Relaxed structures: GaAs0.625Sb0.375/In0.5625Al0.25Ga0.1875As on InP(001)

Each layer is strained to the substrate's lattice, and an alloy is one quasirandom cell.

A superlattice of the two layers (Al6As41Ga28In14Sb7), relaxed in r2SCAN:
96
Lattice="8.3226 0 0 0 8.3226 0 0 0 35.0221" pbc="T T T"
Ga 8.305 0.008 0.737
Ga 8.304 4.151 0.772
Ga 4.176 8.304 0.817
Ga 4.175 4.178 0.859
As 2.052 8.313 2.122
As 6.268 0.009 2.157
As 2.051 4.168 2.175
As 6.269 4.151 2.21
Ga 2.066 2.052 3.536
Ga 1.993 6.266 3.514
Ga 6.33 6.266 3.522
Ga 6.256 2.054 3.572
As 0.008 2.049 4.941
As 4.154 2.033 4.933
As 0.002 6.281 4.957
Sb 4.159 6.266 4.998
Ga 0.003 4.16 6.243
Ga 0.003 0.014 6.402
Ga 4.158 4.025 6.354
Ga 4.159 0.112 6.505
As 6.278 0.049 7.847
As 2.045 0.048 7.85
Sb 2.043 4.131 7.859
Sb 6.28 4.129 7.854
Ga 2.075 6.355 9.265
Ga 6.249 6.354 9.264
Ga 1.965 1.985 9.381
Ga 6.359 1.985 9.38
Sb 4.162 2.038 10.832
Sb 4.16 6.288 10.837
As 0.001 2.033 10.866
Sb 0.003 6.276 10.855
Ga 0.003 4.05 12.303
Ga 0.003 0.1 12.381
Ga 4.16 4.153 12.36
Ga 4.16 0.01 12.456
As 2.072 4.12 13.721
As 6.254 4.126 13.708
As 2.066 0.038 13.785
As 6.259 0.035 13.773
Ga 2.011 6.225 15.059
Ga 6.315 6.226 15.053
Ga 2.115 2.095 15.2
Ga 6.217 2.098 15.169
As 8.321 6.219 16.445
As 8.309 2.105 16.483
As 4.188 2.095 16.645
Sb 4.165 6.229 16.572
In 8.299 8.313 18.011
Al 4.18 0.079 18.087
Al 4.179 4.085 18.121
In 8.3 4.173 18.078
As 2.16 0.02 19.466
As 2.177 4.14 19.525
As 6.159 8.253 19.549
As 6.14 4.232 19.606
Ga 6.186 6.266 21.025
In 2.116 2.056 21.101
In 6.213 2.059 21.098
In 2.131 6.265 21.053
As 8.208 6.249 22.441
As 0.002 2.082 22.621
As 4.275 6.346 22.583
As 4.165 1.973 22.724
In 4.198 4.201 24.101
In 8.275 4.22 24.116
Al 4.2 8.279 24.116
In 8.281 8.271 24.121
As 2.19 8.205 25.537
As 2.092 4.267 25.628
As 6.22 4.158 25.747
As 6.127 8.318 25.655
Ga 2.137 6.259 27.043
In 2.143 2.053 27.052
Al 6.192 2.057 27.064
Ga 6.192 6.258 27.055
As 0.004 6.269 28.312
As 8.219 2.055 28.417
As 4.165 6.247 28.516
As 4.282 2.073 28.629
Al 4.194 4.197 29.942
In 8.282 4.2 29.909
Al 4.195 8.284 29.958
In 8.282 8.284 29.965
As 2.172 4.169 31.32
As 2.181 8.314 31.352
As 6.143 4.283 31.451
As 6.133 8.202 31.482
In 2.131 2.091 32.904
In 6.193 2.091 32.909
In 2.106 6.231 32.929
Ga 6.202 6.232 32.971
As 0 2.09 34.423
As 8.233 6.232 34.397
As 4.161 2.093 34.549
As 4.239 6.227 34.473
